Relaxed structures: Fd-3m YRh2(110) on P-6m2 WC(10-10)

2 cells of YRh2(110) on 9 of WC(10-10), with [1-12] along [1-210]; the film is strained by −1.6% and −4.9% in the plane and +3.5% along its normal. The learned potential PET-MAD placed the film on the substrate, for up to three pairs of terminations. DFT then relaxed up to 6 Å on each side of the interface, with the rest of the substrate held and the rest of the film rigid, and the same atoms of each slab alone.

The interface (45 C, 40 Rh, 45 W and 20 Y atoms), relaxed in r2SCAN+rVV10:
150
Lattice="0 8.7147 0 -8.4986 -2.9049 0 0 0 38.4" pbc="T T F"
W -5.668 0 6.91
W -2.835 0 6.91
W -0.002 0 6.91
W -5.668 2.904 6.91
W -2.835 2.904 6.91
W -0.002 2.905 6.91
W -5.668 5.809 6.91
W -2.835 5.809 6.91
W -0.002 5.809 6.91
C -7.086 -1.453 7.637
C -4.253 -1.453 7.637
C -7.086 1.452 7.637
C -4.253 1.452 7.637
C -1.42 1.452 7.637
C -7.086 4.357 7.637
C -4.253 4.357 7.637
C -1.42 4.357 7.637
C -1.42 7.262 7.637
W -5.667 -1.452 9.341
W -5.667 1.452 9.341
W -2.834 1.452 9.341
W -0.002 1.452 9.341
W -5.667 4.357 9.341
W -2.834 4.357 9.341
W -0.002 4.357 9.341
W -2.834 7.262 9.341
W -0.002 7.262 9.341
C -7.087 0 10.197
C -4.254 0 10.197
C -1.421 0 10.197
C -7.087 2.905 10.197
C -4.254 2.905 10.197
C -1.421 2.905 10.197
C -7.087 5.81 10.197
C -4.254 5.81 10.197
C -1.421 5.81 10.197
W -5.666 0 11.872
W -2.833 0 11.872
W 0 0 11.872
W -5.666 2.905 11.872
W -2.833 2.905 11.872
W 0 2.905 11.872
W -5.666 5.81 11.872
W -2.833 5.81 11.872
W 0 5.81 11.872
C -7.082 -1.452 12.71
C -4.249 -1.452 12.71
C -7.082 1.452 12.71
C -4.249 1.452 12.71
C -1.416 1.452 12.71
C -7.082 4.357 12.71
C -4.249 4.357 12.71
C -1.416 4.357 12.71
C -1.416 7.262 12.71
W -5.665 -1.453 14.398
W -5.665 1.447 14.389
W -2.831 1.445 14.392
W 0 1.453 14.382
W -5.667 4.365 14.392
W -2.833 4.364 14.389
W 0 4.358 14.369
W -2.833 7.262 14.398
W 0 7.262 14.382
C -7.084 -0.001 15.222
C -4.245 -0.01 15.235
C -1.413 -0.007 15.234
C -7.083 2.903 15.211
C -4.249 2.905 15.214
C -1.415 2.907 15.212
C -7.086 5.817 15.234
C -4.253 5.82 15.235
C -1.414 5.811 15.222
W -5.671 0 16.93
W -2.828 -0.011 16.934
W 0 0 16.911
W -5.674 2.898 16.882
W -2.824 2.912 16.883
W 0 2.932 16.888
W -5.671 5.821 16.933
W -2.827 5.809 16.93
W 0.001 5.784 16.888
C -4.235 1.439 17.516
C -4.264 4.372 17.519
C -7.054 1.474 17.598
C -1.383 1.472 17.591
C -7.115 4.338 17.59
C -1.443 4.336 17.597
C -7.143 -1.431 17.758
C -1.355 7.242 17.758
C -4.249 7.261 17.784
Rh -0.211 1.62 19.244
Rh -8.286 4.194 19.244
Rh -4.205 0.688 19.354
Rh -4.288 5.133 19.356
Y -5.962 -1.559 20.041
Y -6.857 1.647 20.002
Y -1.641 4.167 20.001
Y -2.534 7.374 20.041
Rh -4.25 2.908 20.602
Rh -2.146 1.459 20.947
Rh -6.352 4.355 20.947
Rh 0.001 0.003 21.161
Rh -8.347 -0.454 21.763
Rh -0.151 6.269 21.763
Rh -4.381 0.649 21.977
Rh -4.119 5.165 21.98
Y -5.882 2.813 23.226
Y -2.616 3.002 23.224
Rh -4.25 -1.449 23.351
Y -1.671 -0.08 23.353
Rh -6.384 -0.013 23.417
Rh 0 4.36 23.395
Rh -2.114 5.83 23.417
Y -6.829 5.895 23.353
Rh -4.249 0.729 24.723
Rh 0 2.181 24.722
Rh -4.25 5.086 24.722
Rh 0 6.539 24.723
Rh -8.497 -2.903 26.092
Y -5.846 -1.473 26.092
Y -6.903 1.479 26.093
Rh -2.124 1.453 26.092
Rh -4.248 2.906 26.092
Y -1.597 4.337 26.092
Rh -6.373 4.358 26.092
Y -2.654 7.289 26.093
Rh -8.494 -0.7 27.474
Rh -4.254 0.703 27.473
Rh -4.245 5.11 27.474
Rh -0.005 6.513 27.473
Rh -6.371 -0.002 28.85
Y -1.593 -0.014 28.753
Y -5.843 2.891 28.753
Y -2.659 2.921 28.75
Y -6.909 5.826 28.75
Rh -2.122 5.808 28.85
Rh -8.494 1.453 28.923
Rh -4.244 7.263 28.923
Rh -8.473 -0.77 30.211
Rh -4.27 0.77 30.213
Rh -4.223 5.04 30.211
Rh -0.021 6.58 30.213
Rh -2.121 1.445 31.405
Rh -6.37 4.35 31.405
Y -5.92 -1.601 31.455
Y -6.814 1.597 31.466
Rh -4.24 2.905 31.54
Y -1.671 4.209 31.455
Rh -8.489 5.809 31.54
Y -2.565 7.407 31.466

The strained slab of Fd-3m YRh2(110) alone (40 Rh and 20 Y atoms), relaxed in r2SCAN+rVV10:
60
Lattice="0 8.7147 0 -8.4986 -2.9049 0 0 0 25.6" pbc="T T F"
Rh -8.402 -0.534 6.749
Rh -4.343 0.558 6.749
Rh -4.153 5.275 6.749
Rh -0.094 6.368 6.749
Rh -8.497 -2.893 7.849
Y -5.901 -1.52 7.77
Y -6.845 1.543 7.77
Rh -4.248 2.917 7.845
Y -1.652 4.29 7.77
Y -2.595 7.353 7.771
Rh -2.124 1.464 8.056
Rh -6.373 4.369 8.056
Rh -8.485 -0.734 9.359
Rh -4.261 0.758 9.359
Rh -4.236 5.076 9.359
Rh -0.011 6.567 9.359
Rh -4.248 -1.441 10.627
Y -1.603 -0.019 10.618
Rh -8.497 1.464 10.627
Y -5.852 2.886 10.618
Y -2.644 2.947 10.618
Y -6.893 5.852 10.618
Rh -6.373 0.012 10.684
Rh -2.123 5.821 10.684
Rh -4.248 0.738 12.032
Rh 0.001 2.19 12.031
Rh -8.497 3.643 12.032
Rh -4.249 5.095 12.031
Rh -8.496 -2.894 13.401
Y -5.845 -1.464 13.401
Y -6.902 1.488 13.402
Rh -2.123 1.462 13.401
Rh -4.247 2.916 13.401
Y -1.596 4.346 13.401
Rh -6.372 4.367 13.401
Y -2.653 7.298 13.402
Rh -8.493 -0.691 14.783
Rh -4.253 0.712 14.782
Rh -4.244 5.119 14.783
Rh -0.004 6.522 14.782
Y -1.592 -0.005 16.062
Y -5.842 2.901 16.062
Y -2.658 2.93 16.06
Y -6.908 5.835 16.06
Rh -4.243 -1.443 16.233
Rh -6.37 0.007 16.159
Rh -8.493 1.462 16.233
Rh -2.121 5.817 16.159
Rh -8.472 -0.761 17.52
Rh -4.269 0.779 17.523
Rh -4.222 5.049 17.52
Rh -0.02 6.589 17.523
Rh -2.12 1.454 18.714
Rh -6.369 4.359 18.714
Rh -8.488 -2.896 18.849
Y -5.92 -1.592 18.764
Y -6.813 1.606 18.776
Rh -4.239 2.914 18.849
Y -1.67 4.218 18.764
Y -2.564 7.416 18.776

The interface (45 C, 40 Rh, 45 W and 20 Y atoms), relaxed in r2SCAN+rVV10:
150
Lattice="0 8.7147 0 -8.4986 -2.9049 0 0 0 38.4" pbc="T T F"
W -5.668 0 6.756
W -2.835 0 6.756
W -0.002 0 6.756
W -5.668 2.904 6.756
W -2.835 2.904 6.756
W -0.002 2.905 6.756
W -5.668 5.809 6.756
W -2.835 5.809 6.756
W -0.002 5.809 6.756
C -7.086 -1.453 7.482
C -4.253 -1.453 7.482
C -7.086 1.452 7.482
C -4.253 1.452 7.482
C -1.42 1.452 7.482
C -7.086 4.357 7.482
C -4.253 4.357 7.482
C -1.42 4.357 7.482
C -1.42 7.262 7.482
W -5.667 -1.452 9.187
W -5.667 1.452 9.187
W -2.834 1.452 9.187
W -0.002 1.452 9.187
W -5.667 4.357 9.187
W -2.834 4.357 9.187
W -0.002 4.357 9.187
W -2.834 7.262 9.187
W -0.002 7.262 9.187
C -7.087 0 10.043
C -4.254 0 10.043
C -1.421 0 10.043
C -7.087 2.905 10.043
C -4.254 2.905 10.043
C -1.421 2.905 10.043
C -7.087 5.81 10.043
C -4.254 5.81 10.043
C -1.421 5.81 10.043
W -5.666 0 11.717
W -2.833 0 11.717
W 0 0 11.717
W -5.666 2.905 11.717
W -2.833 2.905 11.717
W 0 2.905 11.717
W -5.666 5.81 11.717
W -2.833 5.81 11.717
W 0 5.81 11.717
C -7.082 -1.452 12.556
C -4.249 -1.452 12.556
C -7.082 1.452 12.556
C -4.249 1.452 12.556
C -1.416 1.452 12.556
C -7.082 4.357 12.556
C -4.249 4.357 12.556
C -1.416 4.357 12.556
C -1.416 7.262 12.556
W -8.496 -1.455 14.229
W -5.662 -1.455 14.232
W -5.664 1.454 14.229
W -2.831 1.451 14.238
W -5.662 4.356 14.233
W -2.83 4.36 14.235
W 0.001 4.36 14.232
W -2.832 7.258 14.236
W 0 7.263 14.233
C -7.08 -0.001 15.046
C -4.248 -0.001 15.078
C -1.413 -0.001 15.077
C -7.084 2.908 15.058
C -4.248 2.903 15.076
C -1.41 2.903 15.073
C -7.075 5.806 15.057
C -4.244 5.806 15.078
C -1.415 5.813 15.076
W -8.488 -0.004 16.738
W -5.67 0 16.739
W -5.655 2.904 16.747
W -2.82 2.898 16.746
W -5.654 5.799 16.744
W -0.002 5.816 16.747
W -2.839 0.004 16.751
W -2.827 5.808 16.772
W 0 8.713 16.751
C -7.067 -1.44 17.38
C -7.084 1.438 17.378
C -7.075 4.357 17.449
C -4.315 -1.459 17.52
C -1.436 1.428 17.518
C -4.21 1.474 17.537
C -4.218 4.34 17.53
C -1.355 4.362 17.473
C -1.438 7.276 17.542
Rh -2.767 1.43 19.208
Rh -0.819 -0.204 19.304
Rh -4.676 3.095 19.27
Rh -6.994 4.352 19.451
Y -6.636 -1.636 19.65
Y -2.181 4.247 19.629
Y -3.286 7.318 19.61
Y -7.287 1.615 19.664
Rh -4.779 0.851 20.902
Rh -0.693 2.007 20.885
Rh -4.968 4.93 21.002
Rh -0.497 6.632 20.994
Rh -4.848 -1.461 22.166
Rh -6.981 -0.035 22.227
Rh -0.601 4.312 22.165
Rh -2.729 5.775 22.22
Y -2.228 -0.057 22.303
Y -3.233 2.903 22.308
Y -6.416 2.862 22.386
Y -7.54 5.803 22.371
Rh -4.882 0.659 23.643
Rh -0.582 2.183 23.636
Rh -4.828 5.115 23.665
Rh -0.63 6.455 23.657
Y -6.452 -1.504 25.001
Rh -0.605 -0.029 25.001
Y -7.51 1.448 25.002
Rh -2.731 1.422 25.001
Rh -4.854 2.876 25.001
Rh -6.98 4.327 25.001
Y -2.203 4.306 25.001
Y -3.26 7.258 25.002
Rh -4.856 0.698 26.367
Rh -0.606 2.15 26.368
Rh -4.855 5.055 26.368
Rh -0.607 6.508 26.367
Rh -4.853 -1.481 27.742
Rh -6.979 -0.031 27.746
Rh -0.604 4.329 27.742
Rh -2.729 5.779 27.746
Y -2.204 -0.057 27.783
Y -6.454 2.847 27.783
Y -3.26 2.907 27.783
Y -7.509 5.812 27.783
Rh -4.867 0.669 29.078
Rh -0.595 2.178 29.076
Rh -4.844 5.083 29.076
Rh -0.618 6.479 29.078
Rh -2.73 1.42 30.391
Rh -6.98 4.325 30.391
Rh -0.607 -0.029 30.459
Rh -4.856 2.876 30.459
Y -6.528 -1.584 30.658
Y -7.436 1.525 30.656
Y -2.279 4.226 30.658
Y -3.186 7.335 30.656
Rh -4.958 0.527 31.643
Rh -0.503 2.323 31.643
Rh -4.752 5.228 31.643
Rh -0.708 6.336 31.643

The strained slab of Fd-3m YRh2(110) alone (40 Rh and 20 Y atoms), relaxed in r2SCAN+rVV10:
60
Lattice="0 8.7147 0 -8.4986 -2.9049 0 0 0 25.6" pbc="T T F"
Rh -0.561 -0.034 6.681
Rh -4.81 2.871 6.681
Y -6.502 -1.649 6.826
Y -7.374 1.574 6.827
Y -2.253 4.161 6.826
Y -3.124 7.384 6.827
Rh -2.69 1.412 7.019
Rh -6.939 4.317 7.019
Rh -4.902 0.729 8.067
Rh -0.482 2.105 8.068
Rh -4.731 5.01 8.068
Rh -0.653 6.539 8.067
Rh -4.816 -1.487 9.327
Rh -0.567 4.322 9.327
Y -2.163 -0.056 9.547
Rh -6.941 -0.036 9.525
Y -6.412 2.848 9.547
Y -3.221 2.89 9.546
Y -7.47 5.795 9.546
Rh -2.692 5.774 9.525
Rh -4.8 0.676 10.816
Rh -0.585 2.159 10.816
Rh -4.834 5.064 10.816
Rh -0.55 6.486 10.816
Y -6.414 -1.51 12.203
Rh -0.566 -0.035 12.203
Y -7.471 1.442 12.204
Rh -2.692 1.416 12.204
Rh -4.816 2.87 12.203
Rh -6.941 4.321 12.204
Y -2.165 4.3 12.203
Y -3.222 7.252 12.204
Rh -4.818 0.692 13.57
Rh -0.568 2.145 13.571
Rh -4.817 5.049 13.571
Rh -0.568 6.502 13.57
Rh -4.815 -1.487 14.945
Rh -6.94 -0.037 14.948
Rh -0.566 4.322 14.945
Rh -2.691 5.773 14.948
Y -2.166 -0.063 14.985
Y -6.415 2.841 14.985
Y -3.221 2.901 14.986
Y -7.47 5.806 14.986
Rh -4.828 0.664 16.28
Rh -0.556 2.172 16.278
Rh -4.806 5.077 16.278
Rh -0.579 6.473 16.28
Rh -2.692 1.414 17.593
Rh -6.941 4.319 17.593
Rh -0.568 -0.035 17.661
Rh -4.818 2.87 17.661
Y -6.49 -1.59 17.86
Y -7.397 1.519 17.859
Y -2.24 4.22 17.86
Y -3.148 7.329 17.859
Rh -4.919 0.521 18.846
Rh -0.465 2.317 18.845
Rh -4.714 5.222 18.845
Rh -0.67 6.33 18.846

The interface (45 C, 40 Rh, 45 W and 20 Y atoms), relaxed in r2SCAN+rVV10:
150
Lattice="0 8.7147 0 -8.4986 -2.9049 0 0 0 38.4" pbc="T T F"
W -5.668 0 6.623
W -2.835 0 6.623
W -0.002 0 6.623
W -5.668 2.904 6.623
W -2.835 2.904 6.623
W -0.002 2.905 6.623
W -5.668 5.809 6.623
W -2.835 5.809 6.623
W -0.002 5.809 6.623
C -7.086 -1.453 7.35
C -4.253 -1.453 7.35
C -7.086 1.452 7.35
C -4.253 1.452 7.35
C -1.42 1.452 7.35
C -7.086 4.357 7.35
C -4.253 4.357 7.35
C -1.42 4.357 7.35
C -1.42 7.262 7.35
W -5.667 -1.452 9.054
W -5.667 1.452 9.054
W -2.834 1.452 9.054
W -0.002 1.452 9.054
W -5.667 4.357 9.054
W -2.834 4.357 9.054
W -0.002 4.357 9.054
W -2.834 7.262 9.054
W -0.002 7.262 9.054
C -7.087 0 9.91
C -4.254 0 9.91
C -1.421 0 9.91
C -7.087 2.905 9.91
C -4.254 2.905 9.91
C -1.421 2.905 9.91
C -7.087 5.81 9.91
C -4.254 5.81 9.91
C -1.421 5.81 9.91
W -5.666 0 11.584
W -2.833 0 11.584
W 0 0 11.584
W -5.666 2.905 11.584
W -2.833 2.905 11.584
W 0 2.905 11.584
W -5.666 5.81 11.584
W -2.833 5.81 11.584
W 0 5.81 11.584
C -7.082 -1.452 12.423
C -4.249 -1.452 12.423
C -7.082 1.452 12.423
C -4.249 1.452 12.423
C -1.416 1.452 12.423
C -7.082 4.357 12.423
C -4.249 4.357 12.423
C -1.416 4.357 12.423
C -1.416 7.262 12.423
W -8.494 -1.446 14.09
W -5.665 -1.44 14.091
W -8.495 1.46 14.106
W -5.666 1.456 14.105
W -2.836 1.457 14.095
W -5.667 4.362 14.101
W -2.831 4.365 14.101
W -2.837 7.263 14.098
W 0 7.258 14.106
C -7.064 0.009 14.943
C -4.258 0.008 14.948
C -1.421 -0.005 14.907
C -4.257 2.908 14.943
C -1.414 2.92 14.903
C -7.079 5.818 14.931
C -4.246 5.816 14.937
C -7.086 2.906 14.969
C -1.41 5.81 14.957
W -8.495 -2.902 16.58
W -8.492 0.003 16.587
W -2.85 -0.004 16.603
W -5.664 2.911 16.61
W -2.831 2.913 16.594
W -5.664 5.843 16.604
W -2.83 5.818 16.637
W -5.664 0 16.662
W -0.002 5.802 16.69
C -1.413 1.457 17.067
C -7.101 -1.448 17.348
C -4.235 7.246 17.277
C -1.426 7.306 17.326
C -7.05 1.467 17.421
C -1.424 4.315 17.404
C -7.098 4.36 17.412
C -4.23 4.388 17.393
C -4.24 1.451 17.485
Rh -1.379 1.919 18.908
Rh -5.638 4.47 18.873
Rh -5.907 1.86 19.11
Rh -1.541 7.907 19.215
Rh -3.664 0.875 19.527
Y -8.384 1.071 19.637
Rh -7.935 3.685 19.615
Y -4.188 6.935 19.6
Y -7.454 -2.203 19.682
Y -3.111 3.814 19.699
Rh -1.545 6.056 21.138
Rh -5.732 0.183 21.165
Rh -1.656 1.195 21.315
Rh -5.84 4.157 21.286
Rh -1.541 3.657 22.317
Rh -5.834 6.532 22.324
Rh -7.931 -0.709 22.43
Y -3.194 -0.771 22.541
Y -7.413 2.135 22.534
Y -4.16 2.213 22.476
Y -8.441 5.107 22.521
Rh -3.685 5.106 22.453
Rh -5.832 -0.051 23.885
Rh -1.513 1.558 23.913
Rh -5.775 4.429 23.907
Rh -1.579 5.761 23.883
Y -7.4 -2.188 25.221
Rh -3.678 0.738 25.221
Y -8.457 0.764 25.222
Rh -5.802 2.192 25.221
Rh -7.927 3.643 25.221
Y -3.151 3.622 25.221
Y -4.208 6.574 25.222
Rh -1.552 8.002 25.221
Rh -5.806 0.003 26.603
Rh -1.544 1.487 26.552
Rh -5.793 4.392 26.552
Rh -1.556 5.813 26.603
Y -3.155 -0.734 27.925
Y -7.404 2.171 27.925
Y -4.201 2.227 27.942
Y -8.451 5.131 27.942
Rh -7.931 -0.708 27.979
Rh -1.572 3.64 28.011
Rh -3.681 5.102 27.979
Rh -5.821 6.545 28.011
Rh -1.55 1.427 29.243
Rh -5.8 4.332 29.243
Rh -5.838 0.011 29.356
Rh -1.589 5.821 29.356
Rh -3.682 0.775 30.531
Rh -7.931 3.68 30.531
Rh -5.82 2.181 30.639
Rh -1.57 7.991 30.639
Y -8.425 0.894 30.713
Y -4.176 6.704 30.713
Y -7.508 -2.266 30.788
Y -3.259 3.544 30.788
Rh -1.411 1.712 31.801
Rh -5.66 4.617 31.801

The strained slab of Fd-3m YRh2(110) alone (40 Rh and 20 Y atoms), relaxed in r2SCAN+rVV10:
60
Lattice="0 8.7147 0 -8.4986 -2.9049 0 0 0 26.88" pbc="T T F"
Rh -1.404 1.831 6.843
Rh -5.653 4.736 6.843
Y -7.489 -2.15 7.876
Y -3.241 3.661 7.878
Y -4.158 6.806 7.949
Y -8.408 0.994 7.952
Rh -5.802 2.303 7.988
Rh -1.553 8.113 7.988
Rh -3.664 0.893 8.155
Rh -7.913 3.797 8.156
Rh -5.829 0.125 9.322
Rh -1.58 5.935 9.322
Rh -1.522 1.533 9.438
Rh -5.772 4.437 9.438
Rh -1.551 3.747 10.646
Rh -5.8 6.652 10.646
Rh -7.91 -0.61 10.725
Y -3.139 -0.642 10.717
Y -7.388 2.263 10.717
Y -4.179 2.324 10.72
Y -8.428 5.229 10.72
Rh -3.661 5.199 10.725
Rh -5.777 0.117 12.063
Rh -1.542 1.568 12.084
Rh -5.791 4.473 12.085
Rh -1.528 5.928 12.063
Y -7.38 -2.081 13.447
Rh -3.658 0.845 13.447
Y -8.437 0.871 13.448
Rh -5.782 2.299 13.447
Y -3.131 3.729 13.447
Rh -7.907 3.75 13.447
Y -4.188 6.681 13.448
Rh -1.532 8.109 13.447
Rh -5.786 0.11 14.829
Rh -1.524 1.594 14.778
Rh -5.773 4.499 14.778
Rh -1.536 5.92 14.829
Rh -7.911 -0.601 16.205
Y -3.135 -0.627 16.151
Y -7.385 2.278 16.151
Y -4.182 2.333 16.167
Rh -1.552 3.747 16.236
Y -8.431 5.238 16.167
Rh -3.662 5.209 16.205
Rh -5.801 6.652 16.236
Rh -1.531 1.534 17.468
Rh -5.78 4.439 17.468
Rh -5.818 0.118 17.582
Rh -1.569 5.928 17.582
Rh -3.662 0.882 18.756
Rh -7.912 3.787 18.756
Y -8.405 1.001 18.939
Rh -5.8 2.288 18.865
Y -4.156 6.811 18.939
Rh -1.551 8.098 18.865
Y -7.489 -2.159 19.014
Y -3.239 3.65 19.014
Rh -1.391 1.819 20.027
Rh -5.641 4.724 20.027
